Computed properties of Ag4Au4SeS3 (Cm)

Ag4Au4SeS3 was derived from AgAuS (P21/m; itself a constructed crystal) by replacing 25% of the S by Se in an ordered pattern.

Method
Our DFT code relaxed the cell in HSE06, with our DFT code's soft PAW datasets, plane waves to 420 eV, Gaussian smearing of 0.02 eV, and energies, forces and stresses corrected to twice the k-points along each axis by r2SCAN's change. That geometry also served for G0W0@r2SCAN (VASP). A copy was also relaxed with r2SCAN (our DFT code).

Computing times, on virtual CPUs of a shared AMD EPYC server
Method | k-points | One run
HSE06 (our DFT code) | 3×2×2 | 2.1 min on 1 CPU
r2SCAN (our DFT code) | 5×4×4 | 2.6 min on 1 CPU
G0W0@r2SCAN (VASP) | 3×2×2 | not given
evGW0@r2SCAN (VASP) | 2×2×2 | not given
One run is the wall time to compute the 12-atom cell from scratch, at fixed geometry with those k-points, plus any analysis of its bands, orbitals and charges, which differs between methods. Semilocal runs correct the energies, forces and stresses of HSE06 (our DFT code) for a coarse k-mesh, and a single run's time leaves them out.

The G0W0@r2SCAN gap is rough, as its basis and k-mesh aren't fully converged. The formation energy's elemental references include the S8 molecule. The HSE06 k-mesh is coarse, which can put its gap about 0.05 eV off.

Structure
The crystal is monoclinic, Cm (No. 8), with a = 9.035 Å, b = 12.023 Å, c = 6.235 Å, β = 116.1°. Its sites are Se 2a (0.628, 0, 0.194); S 2a (0.115, 0, 0.205), 4b (0.131, 0.2492, 0.796); Ag 4b (0.372, 0.1254, 0.001), 4b (0.375, 0.3742, 0.000); Au 4b (0.128, 0.3730, 0.502), 4b (0.123, 0.1245, 0.501).

Properties
Property | HSE06 | G0W0@r2SCAN | r2SCAN
Band gap (eV) | 1.51 | 1.32 | 0.80
Formation energy (eV/atom) | −0.126 | n/a | −0.103
Volume per atom (Å³) | 25.35 | n/a | 23.41
Harmonic-mean electron mass (m_e) | n/a | n/a | 0.159

In HSE06 the gap is direct in this ordered cell. The self-consistent evGW0@r2SCAN in the program VASP gives a band gap of 1.25 eV. PBEsol in our DFT code disagrees on the band gap, giving 0.06 eV.

Stability
At 0 K, HSE06 finds a vibration that is very soft or unstable.